Relaxed structures from a DFT study of an adlayer of C2H5 on Rh(111)

They can include metastable forms and reference structures, such as a clean host or a free molecule. Learned potentials proposed many of the starting structures, and made any amorphous part.

A slab (C16H40Rh64), relaxed in rev-vdW-DF2 with the first 32 atoms held:
120
Lattice="10.7803 0 0 -5.3901 9.336 0 0 0 25" pbc="T T F"
Rh 0 1.556 6
Rh 2.695 1.556 6
Rh 5.39 1.556 6
Rh 8.085 1.556 6
Rh -1.347 3.89 6
Rh 1.347 3.89 6
Rh 4.043 3.89 6
Rh 6.738 3.89 6
Rh -2.695 6.224 6
Rh 0 6.224 6
Rh 2.695 6.224 6
Rh 5.39 6.224 6
Rh -4.043 8.558 6
Rh -1.348 8.558 6
Rh 1.348 8.558 6
Rh 4.043 8.558 6
Rh 1.347 0.778 8.2
Rh 4.043 0.778 8.2
Rh 6.738 0.778 8.2
Rh 9.433 0.778 8.2
Rh 0 3.112 8.2
Rh 2.695 3.112 8.2
Rh 5.39 3.112 8.2
Rh 8.085 3.112 8.2
Rh -1.347 5.446 8.2
Rh 1.347 5.446 8.2
Rh 4.043 5.446 8.2
Rh 6.738 5.446 8.2
Rh -2.695 7.78 8.2
Rh 0 7.78 8.2
Rh 2.695 7.78 8.2
Rh 5.39 7.78 8.2
Rh 2.695 0.006 10.395
Rh 5.387 0.01 10.351
Rh 8.086 0.012 10.364
Rh -1.348 2.336 10.391
Rh 1.36 2.334 10.356
Rh 4.048 2.334 10.394
Rh 6.741 2.331 10.402
Rh -2.69 4.665 10.359
Rh 0.004 4.671 10.384
Rh 2.697 4.678 10.366
Rh 5.393 4.679 10.353
Rh -1.347 6.999 10.36
Rh 1.348 6.994 10.381
Rh 4.044 7.005 10.406
Rh 6.73 7.01 10.388
Rh -5.381 9.334 10.364
Rh 0.012 1.558 12.488
Rh 1.338 3.933 12.499
Rh 4.031 3.904 12.486
Rh 6.746 3.874 12.502
Rh -2.705 6.218 12.501
Rh 4.049 8.545 12.519
Rh -1.379 8.585 12.505
Rh 1.361 8.579 12.457
Rh -1.347 3.904 12.619
Rh 5.388 1.548 12.697
Rh 8.124 1.549 12.708
Rh 2.688 1.585 12.689
Rh 2.675 6.231 12.713
Rh 5.405 6.212 12.685
Rh -0.05 6.269 12.664
Rh -4.051 8.543 12.652
H 6.396 4.306 14.305
H -1.086 8.334 14.297
H 0.76 1.744 14.426
C 1.772 2.236 14.446
H 1.559 3.348 14.363
H 4.608 4.446 14.392
C 5.548 5.064 14.421
C -0.316 7.476 14.369
H 0.633 8.047 14.42
H 3.879 9.075 14.372
C 8.423 0.495 14.504
H 2.114 9.221 14.55
C -1.031 3.878 14.679
C -3.686 8.291 14.702
C 5.459 1.879 14.785
H -0.179 4.555 14.812
C 2.733 6.5 14.804
H -3.358 7.241 14.782
H 6.43 2.377 14.901
H 4.68 2.64 14.896
H -0.691 2.867 14.91
H 3.751 6.883 14.943
H -2.808 8.923 14.89
H 2.059 7.326 15.046
H -2.579 5.253 15.256
H 7.779 3.556 15.518
C -2.182 4.28 15.56
H 3.178 4.533 15.646
H 1.462 4.933 15.648
H 5.117 7.996 15.578
H 0.327 0.317 15.686
C -4.763 8.601 15.717
H 4.346 0.311 15.834
C 2.467 5.356 15.759
C -0.592 6.95 15.78
H 6.107 0.114 15.914
C 5.297 0.852 15.884
C 8.634 1.035 15.916
C 2.281 2.073 15.874
C 5.7 5.47 15.888
H -0.153 5.966 15.962
H -1.666 6.886 15.987
H 9.561 1.603 16.051
H 3.229 2.591 16.051
H 6.598 6.064 16.084
H 2.416 1.023 16.153
H 7.8 1.672 16.233
H 4.837 6.034 16.254
H 5.773 4.554 16.504
H -0.16 7.635 16.527
H 8.673 0.182 16.619
H 1.541 2.505 16.575
H -1.868 4.361 16.62
H -4.393 8.405 16.744
H 2.548 5.711 16.806
H 5.312 1.371 16.863

A slab (C16H40Rh64), relaxed in rev-vdW-DF2 with the first 32 atoms held:
120
Lattice="10.7803 0 0 -5.3901 9.336 0 0 0 25" pbc="T T F"
Rh 0 1.556 6
Rh 2.695 1.556 6
Rh 5.39 1.556 6
Rh 8.085 1.556 6
Rh -1.347 3.89 6
Rh 1.347 3.89 6
Rh 4.043 3.89 6
Rh 6.738 3.89 6
Rh -2.695 6.224 6
Rh 0 6.224 6
Rh 2.695 6.224 6
Rh 5.39 6.224 6
Rh -4.043 8.558 6
Rh -1.348 8.558 6
Rh 1.348 8.558 6
Rh 4.043 8.558 6
Rh 1.347 0.778 8.2
Rh 4.043 0.778 8.2
Rh 6.738 0.778 8.2
Rh 9.433 0.778 8.2
Rh 0 3.112 8.2
Rh 2.695 3.112 8.2
Rh 5.39 3.112 8.2
Rh 8.085 3.112 8.2
Rh -1.347 5.446 8.2
Rh 1.347 5.446 8.2
Rh 4.043 5.446 8.2
Rh 6.738 5.446 8.2
Rh -2.695 7.78 8.2
Rh 0 7.78 8.2
Rh 2.695 7.78 8.2
Rh 5.39 7.78 8.2
Rh -4.038 7.01 10.347
Rh -0.001 0.017 10.367
Rh 2.7 0.002 10.368
Rh 8.077 0.026 10.366
Rh 1.331 2.333 10.351
Rh 4.04 2.346 10.37
Rh 9.415 2.348 10.406
Rh 6.721 2.359 10.398
Rh -0.002 4.681 10.361
Rh 2.698 4.681 10.39
Rh 5.383 4.673 10.423
Rh 8.069 4.663 10.379
Rh -1.347 7.008 10.376
Rh 1.338 6.998 10.379
Rh 4.031 7.006 10.355
Rh -0.004 9.332 10.397
Rh 2.674 1.554 12.471
Rh 5.373 1.588 12.52
Rh -1.345 3.884 12.537
Rh 1.356 3.894 12.485
Rh 5.381 6.231 12.515
Rh -2.719 6.261 12.49
Rh 1.305 8.555 12.526
Rh 4.015 8.623 12.46
Rh 8.034 1.556 12.637
Rh -0.045 6.175 12.628
Rh 2.692 6.285 12.628
Rh -4.072 8.532 12.586
Rh 0.001 1.568 12.655
Rh 3.999 3.883 12.685
Rh 6.764 3.926 12.737
Rh -1.364 8.575 12.671
H -1.349 4.306 14.337
H 5.191 6.894 14.3
C 5.799 7.865 14.347
C -0.801 5.322 14.435
H 1.745 8.274 14.351
H 1.743 1.402 14.507
C 2.164 7.212 14.466
H 5.006 8.617 14.531
H 4.811 0.827 14.605
C 0.769 1.927 14.588
H 1.016 3.008 14.568
H -1.65 6.003 14.637
H 1.28 6.597 14.647
C -1.26 9.282 14.644
C 8.247 1.324 14.697
C 3.506 4.11 14.736
H 2.486 4.52 14.73
H 3.129 0.355 14.831
H 8.957 0.488 14.763
C 6.579 4.301 14.825
H 8.826 2.235 14.865
H 5.86 3.486 14.925
H 4.172 4.954 14.947
H 6.011 5.237 14.872
H -3.337 6.977 15.427
H 0.933 4.585 15.607
C -4.119 7.725 15.587
H 6.718 0.168 15.735
H 6.393 1.9 15.712
C -0.006 5.136 15.733
H 0.141 7.987 15.701
C 7.189 1.152 15.761
H 2.933 2.247 15.753
C 2.963 7.272 15.768
H 3.684 8.094 15.818
C -0.861 8.409 15.816
C 3.619 3.092 15.86
H -3.638 8.672 15.858
C 0.197 1.615 15.968
H 4.627 2.677 15.988
H 8.288 3.504 15.996
C 7.525 4.288 16.014
H 3.499 6.332 15.962
H -1.554 7.577 15.978
H -0.202 0.597 16.069
H -2.749 5.246 16.173
H 0.235 6.096 16.203
H -0.597 2.311 16.264
H -0.61 4.577 16.466
H 6.055 7.398 16.454
H 2.263 7.414 16.613
H 1.003 1.719 16.719
H -0.861 9.013 16.745
H 7.662 1.25 16.759
H 3.365 3.595 16.814
H 6.918 4.105 16.922

A slab (C18H45Rh64), relaxed in rev-vdW-DF2 with the first 32 atoms held:
127
Lattice="10.7803 0 0 -5.3901 9.336 0 0 0 25" pbc="T T F"
Rh 0 1.556 6
Rh 2.695 1.556 6
Rh 5.39 1.556 6
Rh 8.085 1.556 6
Rh -1.347 3.89 6
Rh 1.347 3.89 6
Rh 4.043 3.89 6
Rh 6.738 3.89 6
Rh -2.695 6.224 6
Rh 0 6.224 6
Rh 2.695 6.224 6
Rh 5.39 6.224 6
Rh -4.043 8.558 6
Rh -1.348 8.558 6
Rh 1.348 8.558 6
Rh 4.043 8.558 6
Rh 1.347 0.778 8.2
Rh 4.043 0.778 8.2
Rh 6.738 0.778 8.2
Rh 9.433 0.778 8.2
Rh 0 3.112 8.2
Rh 2.695 3.112 8.2
Rh 5.39 3.112 8.2
Rh 8.085 3.112 8.2
Rh -1.347 5.446 8.2
Rh 1.347 5.446 8.2
Rh 4.043 5.446 8.2
Rh 6.738 5.446 8.2
Rh -2.695 7.78 8.2
Rh 0 7.78 8.2
Rh 2.695 7.78 8.2
Rh 5.39 7.78 8.2
Rh 5.381 4.687 10.345
Rh 2.709 9.333 10.347
Rh 0.006 0.002 10.388
Rh 2.691 0.009 10.384
Rh 5.391 0.017 10.352
Rh -1.342 2.332 10.406
Rh 1.342 2.346 10.41
Rh 4.049 2.346 10.376
Rh 6.726 2.34 10.369
Rh -2.68 4.658 10.365
Rh 0.003 4.66 10.409
Rh 2.671 4.67 10.386
Rh -4.047 7.017 10.384
Rh -1.34 6.994 10.351
Rh 1.345 6.986 10.369
Rh 4.047 6.99 10.372
Rh 1.35 8.568 12.447
Rh 2.712 1.598 12.542
Rh 8.064 1.554 12.535
Rh 4.022 3.922 12.485
Rh 6.71 3.898 12.48
Rh -2.696 6.224 12.484
Rh 4.1 8.545 12.495
Rh -1.352 8.573 12.484
Rh -0.029 1.529 12.606
Rh 5.431 6.194 12.647
Rh 2.723 6.282 12.641
Rh -1.398 3.886 12.652
Rh 1.317 3.925 12.674
Rh -0.028 6.274 12.652
Rh -3.979 8.604 12.666
Rh 5.379 1.578 12.902
H 7.945 1.479 14.341
H 2.936 1.859 14.39
H 6.311 4.307 14.401
H 4.299 7.459 14.395
H -0.996 8.205 14.357
H 2.725 8.308 14.353
C 6.791 1.503 14.511
C 5.612 5.185 14.515
C 3.195 7.304 14.458
C -0.246 7.359 14.476
H 0.722 7.885 14.53
C 4.058 1.703 14.586
H 4.609 4.721 14.558
H -2.373 5.354 14.583
H -2.998 7.18 14.601
C -0.05 1.472 14.691
C 1.667 4.329 14.741
C -1.785 4.42 14.668
H 2.761 4.415 14.683
C -3.584 8.114 14.678
H 4.127 0.648 14.848
H 1.034 1.469 14.815
H -0.393 2.496 14.821
H 6.655 2.543 14.804
H -0.751 4.729 14.821
H 1.297 5.358 14.752
H 6.162 7.791 14.809
H 8.997 0.543 15.652
C 10.085 0.578 15.722
H 5.052 8.881 15.705
H 1.767 9.017 15.711
C 6.631 0.635 15.766
H 3.829 3.516 15.824
C 4.291 2.528 15.857
C 8.514 3.69 15.915
C 5.928 5.738 15.905
C -0.552 6.826 15.88
C 2.913 6.832 15.879
C -3.134 8.843 15.935
H 5.587 0.408 16.001
H 1.892 0.535 16.031
H 8.897 2.671 16.025
H 7.424 3.646 16.011
H -1.61 6.579 16.028
H 5.348 2.679 16.098
C 1.306 3.679 16.068
H 3.325 5.839 16.087
H 0.03 5.935 16.144
H 6.996 5.936 16.053
H 5.385 6.658 16.148
H 1.844 6.801 16.107
H -2.047 8.865 16.062
H 1.682 2.658 16.198
H 0.232 3.66 16.283
H 7.045 1.174 16.638
H 3.374 7.535 16.598
H -0.297 7.604 16.624
H -0.454 0.976 16.73
H 3.844 1.996 16.716
H 5.631 4.989 16.663
H -1.913 4.257 16.8
H -3.531 8.291 16.811
H 1.773 4.283 16.872

A slab (C18H45Rh64), relaxed in rev-vdW-DF2 with the first 32 atoms held:
127
Lattice="10.7803 0 0 -5.3901 9.336 0 0 0 25" pbc="T T F"
Rh 0 1.556 6
Rh 2.695 1.556 6
Rh 5.39 1.556 6
Rh 8.085 1.556 6
Rh -1.347 3.89 6
Rh 1.347 3.89 6
Rh 4.043 3.89 6
Rh 6.738 3.89 6
Rh -2.695 6.224 6
Rh 0 6.224 6
Rh 2.695 6.224 6
Rh 5.39 6.224 6
Rh -4.043 8.558 6
Rh -1.348 8.558 6
Rh 1.348 8.558 6
Rh 4.043 8.558 6
Rh 1.347 0.778 8.2
Rh 4.043 0.778 8.2
Rh 6.738 0.778 8.2
Rh 9.433 0.778 8.2
Rh 0 3.112 8.2
Rh 2.695 3.112 8.2
Rh 5.39 3.112 8.2
Rh 8.085 3.112 8.2
Rh -1.347 5.446 8.2
Rh 1.347 5.446 8.2
Rh 4.043 5.446 8.2
Rh 6.738 5.446 8.2
Rh -2.695 7.78 8.2
Rh 0 7.78 8.2
Rh 2.695 7.78 8.2
Rh 5.39 7.78 8.2
Rh 2.679 4.655 10.347
Rh -1.341 6.997 10.344
Rh 1.344 6.998 10.338
Rh 0.007 0.009 10.391
Rh 2.676 0.005 10.352
Rh 5.384 0.018 10.361
Rh 8.102 0.006 10.388
Rh -1.335 2.336 10.404
Rh 1.341 2.341 10.393
Rh 4.064 2.334 10.374
Rh 6.73 2.346 10.389
Rh -2.678 4.665 10.369
Rh 0.003 4.658 10.398
Rh 5.388 4.688 10.371
Rh 4.057 6.997 10.369
Rh 6.718 7.008 10.397
Rh 2.729 1.59 12.508
Rh 4.041 3.921 12.486
Rh 6.716 3.933 12.505
Rh -2.695 6.211 12.479
Rh 2.709 6.226 12.468
Rh -1.346 8.616 12.462
Rh 1.363 8.571 12.47
Rh -0.001 1.536 12.622
Rh 8.092 1.559 12.56
Rh -1.354 3.908 12.646
Rh 0.019 6.28 12.594
Rh 4.074 8.531 12.558
Rh 1.369 3.901 12.66
Rh -3.974 8.589 12.671
Rh 5.43 1.608 13.013
Rh 5.378 6.233 12.993
H 8.135 1.817 14.317
H -1.784 8.317 14.292
H 0.273 8.318 14.284
H 6.771 4.347 14.41
C 0.477 7.227 14.441
H 4.031 8.454 14.357
C 6.989 1.591 14.518
H 3.296 3.964 14.46
H 2.302 5.406 14.543
H -3.011 7.092 14.536
H 1.575 7.132 14.45
C -2.896 8.19 14.465
H 3.239 1.739 14.568
C 2.234 4.305 14.554
H -2.034 5.451 14.596
C 4.549 7.426 14.569
H 1.357 1.484 14.745
C 0.276 1.637 14.691
C -1.453 4.515 14.673
H -0.408 4.827 14.747
C 5.979 5.103 14.697
C 4.311 1.572 14.833
H 0.102 2.709 14.766
H 6.718 2.562 14.936
H 5.067 4.523 14.864
H 5.532 7.761 14.906
H 4.397 0.506 15.06
H 2.247 9.02 15.359
C 7.04 0.556 15.636
H 2.674 7.04 15.68
C -0.41 0.932 15.836
H 9.289 1.056 15.825
C -0.036 6.897 15.84
C 3.755 6.922 15.781
H 6.048 0.203 15.929
H 2.238 0.494 15.943
C 1.773 3.882 15.947
H -1.126 6.796 15.884
C -3.086 8.74 15.883
H 5.188 9.203 15.891
H 7.911 3.439 15.998
C -1.841 3.813 15.962
C 6.47 5.637 16.046
H -3.261 5.946 16.037
H 3.938 5.866 16.007
C 4.57 2.342 16.128
H 4.314 3.404 16.074
H 0.708 4.061 16.129
H 1.961 2.824 16.158
H -1.18 2.985 16.212
H 0.399 5.971 16.229
H 5.89 6.475 16.434
H -3.978 8.325 16.364
H 7.489 0.999 16.544
H 5.6 2.275 16.495
H 0.25 7.697 16.547
H -2.232 8.439 16.516
H 2.328 4.466 16.706
H 4.038 7.506 16.677
H -0.044 1.363 16.791
H -1.748 4.54 16.793
H 6.385 4.83 16.795
H 3.933 1.909 16.922

A slab (C18H45Rh64), relaxed in rev-vdW-DF2 with the first 32 atoms held:
127
Lattice="10.7803 0 0 -5.3901 9.336 0 0 0 25" pbc="T T F"
Rh 0 1.556 6
Rh 2.695 1.556 6
Rh 5.39 1.556 6
Rh 8.085 1.556 6
Rh -1.347 3.89 6
Rh 1.347 3.89 6
Rh 4.043 3.89 6
Rh 6.738 3.89 6
Rh -2.695 6.224 6
Rh 0 6.224 6
Rh 2.695 6.224 6
Rh 5.39 6.224 6
Rh -4.043 8.558 6
Rh -1.348 8.558 6
Rh 1.348 8.558 6
Rh 4.043 8.558 6
Rh 1.347 0.778 8.2
Rh 4.043 0.778 8.2
Rh 6.738 0.778 8.2
Rh 9.433 0.778 8.2
Rh 0 3.112 8.2
Rh 2.695 3.112 8.2
Rh 5.39 3.112 8.2
Rh 8.085 3.112 8.2
Rh -1.347 5.446 8.2
Rh 1.347 5.446 8.2
Rh 4.043 5.446 8.2
Rh 6.738 5.446 8.2
Rh -2.695 7.78 8.2
Rh 0 7.78 8.2
Rh 2.695 7.78 8.2
Rh 5.39 7.78 8.2
Rh 2.706 0.005 10.344
Rh 2.67 4.654 10.343
Rh 1.333 6.999 10.349
Rh 0.006 0.022 10.367
Rh 5.383 0.015 10.389
Rh 8.085 0.012 10.388
Rh -1.338 2.349 10.401
Rh 1.343 2.344 10.401
Rh 4.06 2.33 10.368
Rh 6.724 2.349 10.378
Rh -2.677 4.671 10.386
Rh -0.004 4.663 10.409
Rh 5.378 4.687 10.366
Rh -1.339 7.004 10.372
Rh 4.041 6.996 10.369
Rh 6.719 6.998 10.359
Rh 2.718 1.574 12.517
Rh 8.073 1.559 12.526
Rh 4.028 3.905 12.477
Rh 6.705 3.93 12.491
Rh -2.693 6.212 12.499
Rh 2.693 6.212 12.476
Rh 1.341 8.54 12.498
Rh 4.037 8.541 12.535
Rh -4.064 8.605 12.462
Rh -1.423 8.536 12.602
Rh 0.013 1.532 12.665
Rh -1.364 3.91 12.681
Rh 1.349 3.88 12.66
Rh 0.037 6.254 12.667
Rh 5.356 6.224 12.913
Rh 5.418 1.565 12.953
H 8.042 2.05 14.241
H -3.133 7.023 14.258
H 1.459 7.694 14.332
H 4.283 8.596 14.304
H -3.472 8.79 14.29
H 3.348 3.923 14.39
H 6.714 4.324 14.383
C -2.626 8.028 14.351
C 6.963 1.637 14.471
H 3.188 1.66 14.521
C 2.283 4.269 14.495
H 2.354 5.374 14.525
C 0.466 7.197 14.541
C 4.679 7.506 14.48
C 5.926 5.096 14.642
H -0.269 8.007 14.582
H -1.907 5.419 14.723
C -0.117 1.485 14.777
C 4.284 1.536 14.752
C -1.436 4.424 14.756
H 5.003 4.536 14.805
H -0.364 4.615 14.838
H 5.681 7.748 14.837
H 4.429 0.47 14.915
H 9.601 1.277 14.933
H 0.035 2.558 14.869
H 6.589 2.564 14.911
H 2.495 9.173 15.263
H 2.758 7.209 15.423
C 7.175 0.608 15.571
C 3.809 7.05 15.642
H 1.743 0.824 15.764
C -2.229 8.032 15.836
H 6.248 0.106 15.872
C 0.655 0.785 15.881
C 1.838 3.753 15.856
H 3.936 5.993 15.906
H 2.011 2.683 15.951
H 4.418 3.344 16.036
H 7.786 3.502 16.035
C -1.918 3.701 16.01
C 6.422 5.633 15.989
H -3.28 5.785 16.005
C 0.576 6.626 15.954
H -5.018 9.073 16.022
C 4.545 2.257 16.074
H 0.783 3.943 16.08
H 1.467 6.026 16.128
H -1.735 7.096 16.102
H -1.572 8.853 16.148
H -1.402 2.755 16.2
H -0.282 6.003 16.226
H 5.959 6.567 16.316
H 7.593 1.098 16.471
H 5.539 2.057 16.488
H 4.035 7.646 16.547
H -3.131 8.102 16.463
H 2.425 4.244 16.656
H 0.61 7.46 16.68
H 0.424 1.292 16.84
H 3.823 1.887 16.825
H 6.196 4.886 16.772
H -1.711 4.348 16.887

A slab (C18H45Rh64), relaxed in rev-vdW-DF2 with the first 32 atoms held:
127
Lattice="10.7803 0 0 -5.3901 9.336 0 0 0 25" pbc="T T F"
Rh 0 1.556 6
Rh 2.695 1.556 6
Rh 5.39 1.556 6
Rh 8.085 1.556 6
Rh -1.347 3.89 6
Rh 1.347 3.89 6
Rh 4.043 3.89 6
Rh 6.738 3.89 6
Rh -2.695 6.224 6
Rh 0 6.224 6
Rh 2.695 6.224 6
Rh 5.39 6.224 6
Rh -4.043 8.558 6
Rh -1.348 8.558 6
Rh 1.348 8.558 6
Rh 4.043 8.558 6
Rh 1.347 0.778 8.2
Rh 4.043 0.778 8.2
Rh 6.738 0.778 8.2
Rh 9.433 0.778 8.2
Rh 0 3.112 8.2
Rh 2.695 3.112 8.2
Rh 5.39 3.112 8.2
Rh 8.085 3.112 8.2
Rh -1.347 5.446 8.2
Rh 1.347 5.446 8.2
Rh 4.043 5.446 8.2
Rh 6.738 5.446 8.2
Rh -2.695 7.78 8.2
Rh 0 7.78 8.2
Rh 2.695 7.78 8.2
Rh 5.39 7.78 8.2
Rh 2.706 9.332 10.345
Rh 2.667 0.011 10.358
Rh 5.392 0.008 10.361
Rh 10.776 0.001 10.393
Rh -1.348 2.334 10.406
Rh 1.337 2.347 10.398
Rh 4.055 2.336 10.377
Rh 6.725 2.341 10.383
Rh -2.675 4.659 10.37
Rh 0.003 4.671 10.426
Rh 2.672 4.661 10.377
Rh 5.386 4.683 10.356
Rh -4.045 7.014 10.383
Rh -1.339 6.996 10.352
Rh 1.342 6.984 10.371
Rh 4.05 6.986 10.37
Rh 2.711 1.599 12.517
Rh 8.075 1.55 12.538
Rh 4.034 3.92 12.485
Rh 6.722 3.903 12.51
Rh -2.666 6.223 12.465
Rh 4.1 8.527 12.518
Rh -1.353 8.618 12.455
Rh 1.309 8.571 12.451
Rh -0.019 1.534 12.588
Rh 2.745 6.263 12.572
Rh -1.372 3.878 12.654
Rh 1.355 3.91 12.679
Rh 5.469 6.214 12.695
Rh 0.015 6.288 12.738
Rh -4.028 8.595 12.682
Rh 5.399 1.578 12.986
H 3.444 8.49 14.235
H -1.995 8.583 14.234
H 8.016 1.401 14.325
C 2.951 7.449 14.301
H 6.44 4.242 14.384
H 1.884 7.719 14.417
C 6.866 1.452 14.545
H 3.136 1.914 14.499
C 5.865 5.216 14.528
C -3.06 8.316 14.511
H 3.008 4.234 14.596
H -3.088 7.214 14.551
C 0.123 1.471 14.657
C 1.908 4.242 14.713
C -1.592 4.29 14.726
H 4.837 4.867 14.697
H -2.137 5.241 14.676
H -0.074 8.094 14.674
H 1.208 1.415 14.754
C 4.214 1.723 14.757
H 6.769 2.493 14.849
H 1.613 5.291 14.752
H -1.337 6.881 14.829
C -0.26 7.013 14.783
H -0.179 2.491 14.862
H -0.541 4.551 14.861
H 4.266 0.671 15.044
H 5.165 8.809 15.396
H 9.164 0.542 15.6
C 10.256 0.502 15.607
C 3.499 6.924 15.615
H 4.578 6.985 15.599
H 1.87 8.953 15.707
C 6.76 0.58 15.803
H 3.219 5.885 15.821
C 8.699 3.528 15.948
H 4.153 3.602 15.913
H -3.272 5.726 15.925
C 6.417 5.758 15.85
H 2.271 0.577 16.049
H 9.049 2.496 16.021
C 4.516 2.575 15.993
C 1.566 3.599 16.05
C -3.115 8.822 15.955
H 5.729 0.37 16.105
H 7.609 3.518 16.056
H 6.134 6.789 16.059
H 1.915 2.567 16.163
C 0.257 6.585 16.152
H 5.577 2.632 16.253
H 0.498 3.607 16.291
H 1.34 6.599 16.287
H -0.104 5.595 16.451
H 3.157 7.543 16.465
H -3.973 8.442 16.517
H -2.212 8.456 16.479
H -0.212 0.739 16.646
H 7.235 1.106 16.651
H 6.018 5.147 16.681
H 2.064 4.188 16.846
H 4.009 2.127 16.866
H -1.704 4.051 16.851
H -0.153 7.3 16.893

A slab (C20H50Rh64), relaxed in rev-vdW-DF2 with the first 32 atoms held:
134
Lattice="10.7803 0 0 -5.3901 9.336 0 0 0 25" pbc="T T F"
Rh 0 1.556 6
Rh 2.695 1.556 6
Rh 5.39 1.556 6
Rh 8.085 1.556 6
Rh -1.347 3.89 6
Rh 1.347 3.89 6
Rh 4.043 3.89 6
Rh 6.738 3.89 6
Rh -2.695 6.224 6
Rh 0 6.224 6
Rh 2.695 6.224 6
Rh 5.39 6.224 6
Rh -4.043 8.558 6
Rh -1.348 8.558 6
Rh 1.348 8.558 6
Rh 4.043 8.558 6
Rh 1.347 0.778 8.2
Rh 4.043 0.778 8.2
Rh 6.738 0.778 8.2
Rh 9.433 0.778 8.2
Rh 0 3.112 8.2
Rh 2.695 3.112 8.2
Rh 5.39 3.112 8.2
Rh 8.085 3.112 8.2
Rh -1.347 5.446 8.2
Rh 1.347 5.446 8.2
Rh 4.043 5.446 8.2
Rh 6.738 5.446 8.2
Rh -2.695 7.78 8.2
Rh 0 7.78 8.2
Rh 2.695 7.78 8.2
Rh 5.39 7.78 8.2
Rh 2.674 0.001 10.345
Rh 2.695 4.671 10.338
Rh 0.012 0.009 10.403
Rh 5.375 0.022 10.369
Rh -1.319 2.332 10.38
Rh 4.073 2.334 10.374
Rh 6.747 2.331 10.394
Rh 1.337 2.356 10.38
Rh -2.679 4.667 10.374
Rh 0.005 4.678 10.394
Rh 5.397 4.687 10.364
Rh -1.333 6.995 10.363
Rh 1.344 7.013 10.366
Rh 4.059 7.01 10.399
Rh 6.722 7.01 10.401
Rh 2.718 9.331 10.357
Rh 2.727 1.57 12.466
Rh 8.025 1.552 12.497
Rh 4.055 3.899 12.461
Rh 6.724 3.854 12.534
Rh -2.688 6.19 12.502
Rh 2.704 6.28 12.471
Rh -1.34 8.608 12.481
Rh 1.308 8.578 12.49
Rh -1.362 3.832 12.569
Rh 1.403 3.982 12.636
Rh 4.014 8.629 12.612
Rh 0.137 1.597 12.683
Rh -0.037 6.241 12.701
Rh -4.01 8.523 12.666
Rh 5.413 6.185 13.014
Rh 5.26 1.55 13.232
H 8.441 1.335 14.278
H 6.754 3.916 14.283
H 2.388 5.907 14.319
C 9.061 0.387 14.406
H 3.46 4.521 14.385
C 2.381 4.783 14.383
H -2.757 6.973 14.446
H 3.675 7.351 14.428
C -2.928 8.076 14.448
H -1.893 8.52 14.353
H 1.311 9.087 14.423
H 1.82 0.996 14.515
H 1.532 2.739 14.518
C 6.115 4.88 14.52
H 10.059 0.809 14.553
H 3.384 2.728 14.614
C -1.412 3.866 14.641
H -1.667 4.927 14.647
H -0.279 7.801 14.639
C 1.06 1.77 14.665
H -0.337 3.803 14.804
H 5.179 4.411 14.819
C 0.081 6.785 14.785
C 4.616 6.965 14.832
C 6.108 0.572 14.896
H 1.164 6.887 14.928
H 5.311 7.802 14.889
C 4.161 2.074 15.001
H 6.815 1.372 15.117
H 3.676 1.125 15.224
H 7.56 3.018 15.573
C 8.636 3.127 15.735
H -2.875 5.392 15.658
H 2.538 8.306 15.699
H 0.825 4.215 15.819
C 1.873 4.49 15.796
C 6.827 5.393 15.765
C 3.239 9.143 15.754
H 9.041 2.139 15.914
C -3.322 8.467 15.878
H 6.538 6.403 16.012
H 2.433 0.126 16.142
C 0.609 1.725 16.127
C -0.543 6.299 16.094
H -4.402 8.467 16.062
C 5.571 0.016 16.218
C 4.308 6.412 16.228
H -1.575 6.637 16.2
H -0.865 9.028 16.218
C 4.712 2.686 16.294
H 2.429 3.666 16.254
H -0.542 5.225 16.275
H 4.391 5.332 16.349
H 4.115 8.792 16.309
H 8.159 0.57 16.392
H 0.05 0.834 16.426
H 0.032 2.598 16.432
H 5.802 2.65 16.412
H 4.423 3.733 16.394
H 1.974 5.36 16.454
H 3.282 6.672 16.512
H 0.773 8.478 16.505
H 6.587 4.763 16.636
H -2.874 7.781 16.614
H -2.028 3.678 16.691
H 1.518 1.742 16.756
H 0.012 6.74 16.94
H 5.693 0.733 17.035
H 4.956 6.859 16.997
H 4.273 2.175 17.166
